Relaxed crystal structures

BaY2PdO5 (P4/mbm), relaxed in r2SCAN:
{"group": "P4/mbm", "cell": {"a": 6.528, "c": 5.863}, "sites": [["Ba", "2a", 0, 0, 0], ["Y", "4h", 0.1736, 0.6736, 0.5], ["Pd", "2d", 0, 0.5, 0], ["O", "2b", 0, 0, 0.5], ["O", "8k", 0.3593, 0.8593, 0.2586]]}
